Relaxed structures from a DFT study of these cases:
- a Si vacancy with added H near the interface of SiO2 on the polar faces of 4H-SiC
- a Si vacancy near the interface of SiO2 on the polar faces of 4H-SiC

They can include metastable forms and reference structures, such as a clean host or a free molecule. Learned potentials proposed many of the starting structures, and made any amorphous part.

A periodic cell (C91H9O63Si119, net moment 1 μB), relaxed in r2SCAN:
282
Lattice="11.0972 0 0 -0.4268 11.089 0 -0.8096 0.6209 25.9901" pbc="T T T"
C 4.06 4.633 0.494
C 4.929 1.632 0.635
C 3.17 7.622 0.616
C 10.849 0.108 0.749
C 7.96 1.038 0.722
C 1.884 2.379 0.745
C 0.971 5.298 0.714
C 6.158 6.86 0.687
C 8.275 9.023 0.689
C 2.316 10.557 0.744
C 10.012 3.048 0.771
C 7.032 3.886 0.764
C 9.182 6.063 0.802
C 0.182 8.285 0.788
C 5.302 9.813 0.769
Si 3.624 2.896 1.221
Si 2.753 5.85 1.158
Si 6.595 2.172 1.334
Si 5.738 5.127 1.281
Si 7.853 7.318 1.339
Si 4.877 8.082 1.319
Si 1.895 8.815 1.329
Si 7.032 10.318 1.256
Si 4.032 11.04 1.348
Si 1.458 0.658 1.364
Si 0.604 3.576 1.37
Si 8.737 4.313 1.377
Si -0.226 6.581 1.421
Si 9.982 9.496 1.362
Si 9.632 1.362 1.481
C 3.619 2.895 3.148
C 2.75 5.839 3.113
C 1.467 0.666 3.245
C 6.594 2.147 3.221
C 0.617 3.606 3.249
C 5.728 5.107 3.182
C 7.876 7.316 3.222
C 4.878 8.068 3.203
C 1.904 8.802 3.218
C 10 9.518 3.244
C 7.034 10.309 3.178
C 4.034 11.033 3.228
C 9.601 1.385 3.317
C 8.735 4.352 3.251
C -0.222 6.568 3.275
Si 6.171 0.426 3.848
Si 3.183 1.176 3.842
Si 5.309 3.381 3.828
Si 2.339 4.121 3.807
Si 7.438 5.59 3.842
Si 4.448 6.338 3.81
Si 1.496 7.069 3.838
Si 6.591 8.568 3.823
Si 0.209 1.892 3.908
Si 8.298 2.629 3.879
Si 10.444 4.841 3.881
Si 9.583 7.801 3.875
Si 3.606 9.303 3.851
Si 0.618 10.024 3.865
Si 8.727 10.748 3.884
C 6.17 0.414 5.742
C 3.182 1.17 5.745
C 5.312 3.374 5.729
C 2.342 4.119 5.719
C 7.442 5.593 5.734
C 4.454 6.34 5.715
C 1.493 7.07 5.734
C 6.59 8.563 5.724
C 3.608 9.3 5.746
C 0.2 1.895 5.785
C 8.296 2.629 5.762
C 10.442 4.847 5.762
C 9.588 7.806 5.757
C 0.62 10.029 5.76
C 8.727 10.753 5.765
Si 5.728 5.103 6.345
Si 7.869 7.327 6.348
Si 1.481 0.666 6.395
Si 9.579 1.393 6.38
Si 6.585 2.134 6.371
Si 3.612 2.888 6.376
Si 0.639 3.626 6.374
Si 8.727 4.359 6.368
Si 2.761 5.836 6.365
Si -0.215 6.577 6.365
Si 4.884 8.064 6.359
Si 1.905 8.798 6.373
Si 10.012 9.53 6.391
Si 7.019 10.276 6.382
Si 4.035 11.025 6.376
C 8.729 4.36 8.248
C 5.723 5.103 8.223
C -0.211 6.583 8.245
C 7.87 7.336 8.219
C 1.48 0.669 8.287
C 9.577 1.392 8.255
C 6.581 2.124 8.258
C 3.613 2.882 8.279
C 0.643 3.627 8.254
C 2.759 5.831 8.257
C 4.887 8.062 8.272
C 1.904 8.802 8.259
C 10.013 9.536 8.278
C 7.022 10.279 8.269
C 4.031 11.021 8.269
Si 6.989 3.858 8.837
Si 9.162 6.119 8.828
Si 7.875 0.914 8.915
Si 4.881 1.647 8.936
Si 1.909 2.401 8.921
Si 10.038 3.108 8.851
Si 4.034 4.607 8.908
Si 1.055 5.346 8.908
Si 6.172 6.822 8.862
Si 3.179 7.558 8.89
Si 0.202 8.303 8.9
Si 8.297 9.047 8.898
Si 5.315 9.79 8.904
Si 2.334 10.521 8.91
Si -0.663 11.268 8.906
C 10.048 3.1 10.715
C 6.982 3.84 10.693
C 9.167 6.127 10.682
C 6.301 6.699 10.704
C 3.002 7.505 10.737
C 7.888 0.927 10.833
C 1.904 2.41 10.831
C 4.035 4.602 10.822
C 1.046 5.335 10.823
C 0.191 8.303 10.797
C 8.303 9.052 10.801
C 5.361 9.972 10.755
C 2.323 10.528 10.805
C -0.667 11.28 10.802
C 4.876 1.651 10.872
Si 8.728 4.361 11.111
Si 1.47 0.679 11.417
Si 5.754 5.082 11.411
Si -0.25 6.566 11.406
Si 7.887 7.323 11.418
Si 1.9 8.817 11.442
Si 10.016 9.552 11.406
Si 9.592 1.433 11.46
Si 6.604 2.156 11.459
Si 3.595 2.899 11.506
Si 0.6 3.62 11.463
Si 2.77 5.828 11.47
Si 7.038 10.276 11.467
Si 4.005 10.992 11.503
H 4.949 8.158 12.528
C 8.735 4.348 12.836
C 1.476 0.683 13.276
C 5.81 5.09 13.292
C -0.282 6.54 13.31
C 7.898 7.285 13.319
C 1.887 8.803 13.318
C 10.019 9.566 13.276
C 9.586 1.461 13.441
C 6.619 2.179 13.393
C 0.565 3.631 13.42
C 2.788 5.863 13.373
C 7.026 10.281 13.36
C 4.015 10.983 13.424
C 3.581 2.925 13.47
C 4.924 8.077 13.63
Si 7.635 5.446 13.817
Si 8.355 2.885 13.893
Si 10.195 4.799 13.863
Si 1.426 7.076 13.911
Si 9.605 7.824 13.869
Si 0.618 10.052 13.902
Si 6.168 0.432 13.982
Si 3.161 1.155 13.977
Si 0.227 1.881 14.008
Si 5.345 3.412 13.977
Si 4.55 6.296 13.974
Si 6.683 8.542 14.049
Si 8.737 10.788 13.95
Si 2.247 4.199 14.055
Si 3.539 9.239 14.115
C 8.719 4.411 15.163
H 1.271 7.14 15.359
O 9.58 7.967 15.503
O 0.661 10.223 15.548
O 6.052 0.439 15.6
O 2.956 1.036 15.61
O 5.508 3.598 15.613
O 4.767 6.121 15.602
O 8.769 10.542 15.586
O 0.433 1.669 15.671
O 1.996 4.48 15.674
O 7.043 8.584 15.671
O 3.255 8.992 15.727
Si 1.532 0.55 16.241
H 8.7 4.45 16.249
Si 8.545 9.034 16.173
Si 5.174 4.872 16.557
H 10.394 1.757 17.096
Si 2.394 5.116 17.12
O 2.442 6.733 17.13
Si 6.214 0.763 17.161
Si 3.052 8.242 17.164
O 7.446 1.796 17.322
O 3.866 4.529 17.444
O 6.268 5.246 17.68
O 8.815 8.985 17.741
O 4.883 1.483 17.759
O 4.531 8.184 17.804
O 1.235 11.493 17.84
O 6.065 10.423 17.886
O 10.013 1.536 17.959
O 2.056 9.07 18.135
O 1.484 4.559 18.338
Si 8.605 2.162 18.391
O 8.726 3.784 18.526
Si 5.575 9.073 18.644
O 8.953 6.494 18.709
Si 8.404 8.003 18.956
O 6.791 8.081 19.028
Si 1.465 10.325 18.971
Si 4.549 2.216 19.171
O 2.982 2.586 19.31
Si 5.881 5.035 19.282
O 5.473 3.486 19.47
Si 8.705 5.088 19.491
Si 1.871 3.692 19.668
H 4.838 5.947 19.742
O 0.043 10.049 19.673
O 8.155 1.458 19.779
O 4.85 9.541 19.997
O 0.517 2.988 20.215
O 7.233 5.237 20.151
O 2.498 10.666 20.194
O 4.972 1.147 20.298
O 9.038 8.595 20.307
O 9.808 4.882 20.647
Si 4.055 10.754 20.686
Si 10.078 9.708 20.841
O 2.423 4.655 20.881
Si 8.655 1.18 21.286
Si -0.525 3.611 21.305
O 9.238 11 21.335
O 9.501 2.495 21.735
O 1.047 6.71 21.75
O -0.232 9.042 22.091
O 7.335 0.944 22.212
Si 1.644 5.259 22.176
O 4.515 10.66 22.237
O 0.403 4.23 22.505
Si 0.19 7.645 22.758
Si 5.616 11.524 23.072
O 9.96 6.801 23.195
O 2.53 5.525 23.504
O 5.215 1.572 23.833
O 1.138 7.915 24.049
O 8.831 4.46 24.087
O 4.096 3.701 24.211
O 9.767 2.031 24.307
O 5.082 5.987 24.302
O 3.935 8.178 24.259
O 6.676 8.246 24.266
O 2.387 10.114 24.323
O 8.708 10.373 24.322
O 6.161 10.655 24.307
O -0.002 11.233 24.321
O 2.615 1.582 24.356
Si 9.588 5.877 24.461
Si 3.677 5.179 24.599
Si 4.066 2.207 24.744
Si 5.322 7.511 24.809
Si 2.442 8.559 24.758
Si 7.316 9.668 24.827
Si 1.497 11.316 24.892
Si 9.632 11.624 24.875
Si 8.798 3.121 25.034
O 7.446 2.139 25.313
O -0.095 5.662 25.274
O 8.544 6.762 25.343
H 0.992 3.013 25.639
H 6.255 4.496 25.659
H -0.646 8.859 25.683
H 4.46 10.445 25.667

A periodic cell (C91H9O63Si119, net moment 1 μB), relaxed in r2SCAN:
282
Lattice="11.0972 0 0 -0.4268 11.089 0 -0.8096 0.6209 25.9901" pbc="T T T"
C 4.061 4.633 0.494
C 4.931 1.633 0.636
C 3.171 7.623 0.617
C 10.85 0.109 0.749
C 7.96 1.039 0.722
C 1.885 2.38 0.746
C 0.972 5.299 0.715
C 6.158 6.861 0.688
C 8.276 9.024 0.69
C 2.317 10.558 0.745
C 10.013 3.049 0.771
C 7.033 3.887 0.765
C 9.183 6.064 0.803
C 0.183 8.286 0.789
C 5.303 9.814 0.77
Si 3.625 2.897 1.221
Si 2.754 5.851 1.158
Si 6.596 2.173 1.335
Si 5.738 5.128 1.282
Si 7.854 7.319 1.34
Si 4.878 8.083 1.321
Si 1.896 8.816 1.33
Si 7.033 10.319 1.257
Si 4.033 11.04 1.349
Si 1.458 0.659 1.365
Si 0.605 3.577 1.37
Si 8.737 4.315 1.378
Si -0.225 6.583 1.422
Si 9.983 9.497 1.363
Si 9.633 1.363 1.481
C 3.62 2.896 3.149
C 2.751 5.841 3.114
C 1.468 0.667 3.246
C 6.595 2.148 3.222
C 0.618 3.607 3.249
C 5.729 5.109 3.183
C 7.876 7.317 3.223
C 4.879 8.069 3.204
C 1.905 8.803 3.22
C 10.001 9.519 3.244
C 7.035 10.309 3.179
C 4.035 11.034 3.229
C 9.602 1.386 3.317
C 8.736 4.353 3.251
C -0.221 6.569 3.275
Si 6.172 0.427 3.848
Si 3.184 1.177 3.843
Si 5.31 3.383 3.829
Si 2.34 4.123 3.809
Si 7.439 5.591 3.843
Si 4.449 6.339 3.812
Si 1.497 7.07 3.839
Si 6.592 8.569 3.824
Si 0.21 1.893 3.908
Si 8.298 2.63 3.879
Si 10.445 4.842 3.881
Si 9.584 7.803 3.875
Si 3.607 9.304 3.853
Si 0.619 10.025 3.867
Si 8.728 10.749 3.884
C 6.171 0.415 5.742
C 3.183 1.172 5.745
C 5.313 3.375 5.73
C 2.343 4.122 5.721
C 7.443 5.594 5.734
C 4.455 6.341 5.718
C 1.494 7.071 5.736
C 6.591 8.563 5.725
C 3.609 9.301 5.749
C 0.201 1.896 5.784
C 8.297 2.63 5.762
C 10.443 4.848 5.761
C 9.589 7.807 5.757
C 0.622 10.03 5.761
C 8.728 10.754 5.765
Si 5.73 5.105 6.346
Si 7.87 7.327 6.348
Si 1.482 0.668 6.394
Si 9.58 1.395 6.38
Si 6.586 2.134 6.371
Si 3.613 2.89 6.377
Si 0.64 3.627 6.373
Si 8.728 4.36 6.367
Si 2.762 5.84 6.37
Si -0.215 6.577 6.364
Si 4.886 8.065 6.364
Si 1.906 8.798 6.377
Si 10.012 9.531 6.39
Si 7.02 10.277 6.381
Si 4.035 11.026 6.376
C 8.73 4.36 8.248
C 5.726 5.105 8.225
C -0.211 6.583 8.243
C 7.872 7.337 8.22
C 1.481 0.671 8.286
C 9.578 1.393 8.254
C 6.582 2.124 8.258
C 3.615 2.886 8.279
C 0.644 3.628 8.254
C 2.757 5.838 8.265
C 4.886 8.062 8.276
C 1.904 8.799 8.264
C 10.013 9.538 8.278
C 7.024 10.28 8.268
C 4.031 11.023 8.268
Si 6.991 3.858 8.837
Si 9.163 6.119 8.828
Si 7.876 0.915 8.915
Si 4.882 1.648 8.935
Si 1.911 2.402 8.92
Si 10.039 3.109 8.851
Si 4.035 4.611 8.91
Si 1.054 5.346 8.907
Si 6.178 6.825 8.865
Si 3.178 7.563 8.902
Si 0.199 8.304 8.899
Si 8.298 9.047 8.899
Si 5.316 9.793 8.902
Si 2.333 10.521 8.91
Si -0.662 11.269 8.905
C 10.051 3.101 10.714
C 6.985 3.838 10.692
C 9.173 6.125 10.682
C 6.32 6.694 10.711
C 7.89 0.925 10.832
C 1.906 2.413 10.83
C 4.036 4.61 10.823
C 1.052 5.341 10.82
C 3.117 7.549 10.785
C 0.191 8.302 10.794
C 8.304 9.051 10.801
C 5.363 9.978 10.753
C 2.322 10.525 10.804
C -0.665 11.28 10.8
C 4.876 1.654 10.871
Si 8.73 4.361 11.11
H 4.11 7.843 11.149
Si 1.472 0.68 11.413
Si 5.76 5.08 11.412
Si -0.248 6.566 11.404
Si 7.897 7.321 11.421
Si 1.891 8.805 11.429
Si 10.018 9.549 11.401
Si 9.594 1.433 11.457
Si 6.606 2.154 11.456
Si 3.596 2.905 11.503
Si 0.603 3.626 11.458
Si 2.761 5.841 11.458
Si 7.039 10.273 11.467
Si 4.004 10.993 11.5
C 8.737 4.348 12.836
C 1.478 0.684 13.273
C 5.815 5.085 13.293
C -0.278 6.539 13.309
C 7.906 7.283 13.322
C 1.885 8.802 13.309
C 10.021 9.566 13.271
C 9.589 1.461 13.438
C 6.622 2.175 13.389
C 0.567 3.632 13.416
C 2.788 5.863 13.364
C 7.028 10.279 13.36
C 4.016 10.985 13.42
C 3.583 2.926 13.468
Si 7.639 5.444 13.82
C 4.931 8.071 13.803
Si 8.357 2.884 13.891
Si 10.198 4.798 13.862
Si 1.429 7.075 13.91
Si 9.614 7.825 13.87
Si 0.619 10.053 13.896
Si 8.744 10.789 13.948
Si 6.17 0.43 13.982
Si 3.161 1.157 13.973
Si 0.229 1.882 14.005
Si 5.349 3.405 13.976
Si 4.545 6.275 13.973
Si 2.248 4.2 14.052
Si 6.702 8.544 14.056
Si 3.528 9.251 14.107
C 8.723 4.408 15.162
H 1.278 7.136 15.359
O 9.606 7.973 15.503
O 0.66 10.225 15.543
O 6.052 0.443 15.599
O 2.958 1.037 15.606
O 5.515 3.574 15.613
O 4.746 6.079 15.603
O 8.788 10.55 15.585
O 0.436 1.672 15.669
O 1.997 4.48 15.671
O 7.075 8.588 15.677
O 3.229 9.006 15.725
Si 1.534 0.55 16.238
H 8.705 4.446 16.249
Si 8.574 9.042 16.177
Si 5.172 4.842 16.561
H 10.399 1.762 17.095
Si 2.398 5.11 17.12
O 2.453 6.727 17.132
Si 6.217 0.773 17.159
Si 3.049 8.242 17.16
O 7.452 1.802 17.319
O 3.863 4.503 17.448
O 6.266 5.227 17.68
O 8.841 8.992 17.745
O 4.887 1.495 17.759
O 4.535 8.195 17.784
O 1.238 11.488 17.837
O 6.068 10.433 17.886
O 10.019 1.543 17.957
O 2.052 9.062 18.138
O 1.484 4.557 18.337
Si 8.609 2.166 18.39
O 8.727 3.788 18.528
Si 5.578 9.078 18.632
O 8.957 6.498 18.709
Si 8.411 8.009 18.953
O 6.797 8.087 19.01
Si 1.465 10.322 18.971
Si 4.547 2.217 19.176
O 2.979 2.58 19.316
Si 5.879 5.034 19.284
O 5.466 3.488 19.489
Si 8.706 5.092 19.492
Si 1.869 3.691 19.669
H 4.838 5.953 19.733
O 0.042 10.05 19.674
O 8.158 1.459 19.777
O 4.851 9.535 19.988
O 7.232 5.244 20.149
O 0.513 2.991 20.216
O 2.5 10.661 20.192
O 4.974 1.141 20.295
O 9.035 8.598 20.31
O 9.806 4.886 20.65
Si 4.058 10.747 20.681
Si 10.078 9.711 20.843
O 2.422 4.655 20.88
Si 8.655 1.183 21.285
Si -0.527 3.614 21.306
O 9.24 11.004 21.336
O 9.498 2.498 21.736
O 1.048 6.711 21.751
O -0.231 9.043 22.091
O 7.335 0.944 22.21
Si 1.645 5.259 22.176
O 4.52 10.652 22.232
O 0.402 4.232 22.506
Si 0.191 7.647 22.759
Si 5.616 11.522 23.069
O 9.962 6.803 23.197
O 2.531 5.523 23.505
O 5.211 1.568 23.828
O 1.14 7.917 24.049
O 8.832 4.461 24.088
O 4.101 3.701 24.212
O 9.767 2.032 24.308
O 5.083 5.988 24.302
O 3.936 8.18 24.26
O 6.677 8.247 24.267
O 2.388 10.116 24.324
O 8.709 10.374 24.322
O 6.162 10.656 24.306
O -0.001 11.234 24.321
O 2.615 1.585 24.357
Si 9.589 5.878 24.462
Si 3.679 5.179 24.599
Si 4.067 2.207 24.743
Si 5.322 7.512 24.81
Si 2.443 8.561 24.759
Si 7.317 9.669 24.828
Si 1.498 11.317 24.893
Si 9.632 11.625 24.876
Si 8.798 3.123 25.034
O 7.445 2.141 25.313
O -0.094 5.664 25.275
O 8.546 6.763 25.344
H 0.994 3.013 25.64
H 6.255 4.497 25.66
H -0.645 8.86 25.684
H 4.461 10.445 25.668

A periodic cell (C91H9O63Si119, charge +1), relaxed in r2SCAN:
282
Lattice="11.0972 0 0 -0.4268 11.089 0 -0.8096 0.6209 25.9901" pbc="T T T"
C 4.06 4.634 0.49
C 4.928 1.634 0.634
C 3.17 7.623 0.613
C 10.849 0.109 0.747
C 7.959 1.039 0.719
C 1.884 2.381 0.743
C 0.97 5.298 0.71
C 6.158 6.861 0.684
C 8.276 9.024 0.687
C 2.316 10.558 0.741
C 10.011 3.048 0.77
C 7.032 3.887 0.761
C 9.182 6.063 0.799
C 0.182 8.286 0.787
C 5.302 9.815 0.766
Si 2.752 5.851 1.148
Si 3.623 2.898 1.214
Si 7.033 10.319 1.247
Si 6.594 2.172 1.327
Si 5.737 5.128 1.272
Si 7.853 7.318 1.332
Si 4.877 8.083 1.31
Si 1.895 8.816 1.321
Si 4.031 11.041 1.341
Si 1.457 0.659 1.358
Si 0.603 3.576 1.364
Si 8.737 4.314 1.371
Si -0.226 6.582 1.416
Si 9.982 9.497 1.357
Si 9.632 1.362 1.476
C 3.618 2.896 3.147
C 2.749 5.84 3.11
C 1.466 0.667 3.244
C 6.594 2.148 3.22
C 0.617 3.607 3.248
C 8.735 4.353 3.249
C 5.728 5.108 3.179
C 7.876 7.316 3.22
C 4.878 8.069 3.198
C 1.903 8.803 3.216
C 9.999 9.519 3.243
C 7.034 10.31 3.175
C 4.034 11.034 3.225
C 9.601 1.386 3.316
C -0.222 6.569 3.273
Si 6.17 0.427 3.839
Si 3.182 1.177 3.835
Si 5.308 3.383 3.82
Si 2.338 4.122 3.8
Si 7.438 5.591 3.833
Si 4.447 6.338 3.797
Si 1.496 7.069 3.83
Si 6.592 8.569 3.811
Si 3.606 9.304 3.839
Si 0.208 1.894 3.903
Si 8.297 2.63 3.872
Si 10.444 4.841 3.874
Si 9.583 7.803 3.867
Si 0.617 10.025 3.858
Si 8.726 10.749 3.878
C 6.17 0.414 5.74
C 3.182 1.17 5.744
C 5.312 3.374 5.728
C 2.342 4.12 5.72
C 7.442 5.593 5.732
C 4.454 6.339 5.709
C 1.494 7.071 5.733
C 6.592 8.563 5.718
C 3.608 9.301 5.741
C 0.199 1.896 5.784
C 8.296 2.63 5.76
C 10.443 4.848 5.76
C 9.589 7.807 5.756
C 0.621 10.03 5.759
C 8.726 10.754 5.766
Si 5.729 5.104 6.333
Si 7.869 7.327 6.336
Si 4.887 8.063 6.334
Si 1.48 0.668 6.388
Si 9.578 1.395 6.375
Si 6.586 2.135 6.363
Si 3.612 2.888 6.37
Si 0.638 3.627 6.369
Si 8.727 4.36 6.359
Si 2.763 5.838 6.356
Si -0.216 6.577 6.357
Si 1.906 8.8 6.362
Si 10.013 9.531 6.384
Si 7.018 10.276 6.372
Si 4.034 11.024 6.364
C 8.73 4.36 8.246
C 5.723 5.1 8.22
C -0.21 6.584 8.244
C 7.873 7.338 8.216
C 1.478 0.672 8.286
C 9.576 1.393 8.256
C 6.581 2.123 8.257
C 3.613 2.881 8.278
C 0.643 3.629 8.256
C 2.762 5.832 8.259
C 4.891 8.06 8.256
C 1.906 8.806 8.256
C 10.015 9.537 8.278
C 7.022 10.277 8.271
C 4.028 11.02 8.266
Si 10.038 3.109 8.849
Si 6.992 3.858 8.829
Si 9.162 6.117 8.82
Si 7.873 0.915 8.911
Si 4.883 1.645 8.929
Si 1.909 2.402 8.918
Si 4.035 4.602 8.903
Si 1.055 5.348 8.903
Si 6.178 6.818 8.851
Si 3.181 7.564 8.877
Si 0.205 8.303 8.892
Si 8.302 9.047 8.893
Si 5.311 9.789 8.892
Si 2.329 10.526 8.904
Si -0.664 11.269 8.903
C 10.05 3.099 10.717
C 6.983 3.843 10.687
C 9.165 6.126 10.677
C 6.302 6.699 10.698
C 3.029 7.527 10.732
C 7.876 0.919 10.831
C 1.903 2.414 10.831
C 4.036 4.594 10.82
C 1.054 5.348 10.82
C 0.204 8.301 10.792
C 8.31 9.051 10.798
C 5.339 9.943 10.752
C 2.316 10.536 10.802
C -0.67 11.283 10.801
C 4.88 1.639 10.868
Si 8.728 4.362 11.112
Si 1.464 0.686 11.421
Si 5.745 5.087 11.424
Si -0.247 6.574 11.415
Si 7.883 7.333 11.433
Si 10.024 9.56 11.412
Si 9.589 1.429 11.467
Si 6.598 2.153 11.469
Si 3.588 2.891 11.515
Si 0.604 3.623 11.469
Si 2.788 5.833 11.484
Si 1.914 8.833 11.455
Si 7.033 10.259 11.481
Si 3.99 10.977 11.519
H 4.951 8.158 12.557
C 8.735 4.349 12.838
C 1.476 0.685 13.277
C 5.811 5.091 13.298
C -0.281 6.542 13.312
C 7.898 7.285 13.325
C 1.891 8.804 13.324
C 10.021 9.566 13.277
C 9.586 1.46 13.442
C 6.618 2.179 13.395
C 0.566 3.633 13.419
C 2.793 5.867 13.377
C 7.023 10.277 13.365
C 4.014 10.98 13.429
C 3.581 2.924 13.473
C 4.927 8.078 13.654
Si 7.636 5.444 13.824
Si 8.356 2.885 13.898
Si 10.196 4.798 13.867
Si 1.427 7.077 13.918
Si 9.607 7.826 13.877
Si 0.618 10.056 13.908
Si 6.167 0.432 13.993
Si 3.158 1.154 13.985
Si 0.228 1.882 14.014
Si 5.345 3.411 13.986
Si 4.554 6.296 13.995
Si 8.739 10.787 13.957
Si 2.246 4.2 14.063
Si 6.684 8.54 14.071
Si 3.54 9.237 14.139
C 8.722 4.409 15.163
H 1.275 7.138 15.366
O 9.585 7.969 15.506
O 0.657 10.226 15.55
O 6.05 0.438 15.604
O 2.956 1.032 15.612
O 5.512 3.596 15.616
O 4.771 6.112 15.613
O 8.772 10.54 15.588
O 0.438 1.673 15.671
O 1.992 4.485 15.673
O 7.052 8.582 15.683
O 3.243 8.994 15.74
H 8.703 4.446 16.249
Si 8.553 9.035 16.189
Si 1.531 0.55 16.253
Si 5.174 4.863 16.573
H 10.398 1.788 17.107
Si 2.389 5.112 17.131
O 2.44 6.729 17.128
Si 6.215 0.762 17.171
Si 3.046 8.239 17.182
O 7.449 1.793 17.319
O 3.86 4.517 17.444
O 6.267 5.239 17.691
O 4.884 1.484 17.762
O 4.529 8.182 17.807
O 8.825 8.985 17.751
O 1.236 11.49 17.846
O 6.065 10.418 17.885
O 10.013 1.537 17.957
O 2.046 9.066 18.145
O 1.477 4.551 18.339
Si 8.604 2.162 18.395
O 8.724 3.785 18.522
O 8.954 6.493 18.71
Si 5.575 9.07 18.651
Si 8.406 8 18.967
O 6.793 8.079 19.026
Si 1.459 10.323 18.985
Si 4.547 2.213 19.179
O 2.981 2.582 19.31
Si 5.884 5.031 19.298
O 5.471 3.483 19.477
Si 8.709 5.086 19.494
Si 1.868 3.685 19.674
O 0.034 10.053 19.677
O 8.153 1.454 19.779
H 4.84 5.944 19.751
O 4.849 9.538 20.001
O 0.516 2.979 20.221
O 7.239 5.234 20.158
O 2.496 10.661 20.203
O 4.971 1.14 20.301
O 9.035 8.592 20.317
O 9.815 4.88 20.644
Si 4.053 10.748 20.693
Si 10.073 9.71 20.849
O 2.421 4.654 20.88
Si 8.651 1.181 21.288
Si -0.525 3.608 21.308
O 9.233 11.001 21.341
O 9.495 2.497 21.736
O 1.046 6.711 21.748
O -0.23 9.046 22.095
O 7.331 0.944 22.213
Si 1.642 5.26 22.174
O 4.513 10.655 22.242
O 0.402 4.23 22.507
Si 0.19 7.646 22.756
Si 5.615 11.522 23.073
O 9.96 6.803 23.193
O 2.529 5.527 23.503
O 5.215 1.57 23.836
O 1.137 7.914 24.05
O 8.827 4.462 24.087
O 4.098 3.702 24.209
O 9.767 2.033 24.306
O 5.084 5.987 24.3
O 3.936 8.179 24.256
O 6.679 8.245 24.263
O 2.389 10.115 24.321
O 8.709 10.372 24.321
O 6.161 10.656 24.311
O -0.003 11.233 24.319
O 2.612 1.586 24.355
Si 9.587 5.878 24.456
Si 3.678 5.18 24.591
Si 4.065 2.208 24.739
Si 5.323 7.512 24.802
Si 2.442 8.56 24.751
Si 7.318 9.667 24.822
Si 1.497 11.317 24.886
Si 9.631 11.625 24.87
Si 8.797 3.122 25.029
O 7.445 2.14 25.313
O -0.098 5.66 25.273
O 8.548 6.766 25.343
H 0.992 3.014 25.637
H 6.255 4.496 25.656
H -0.648 8.859 25.681
H 4.459 10.447 25.664
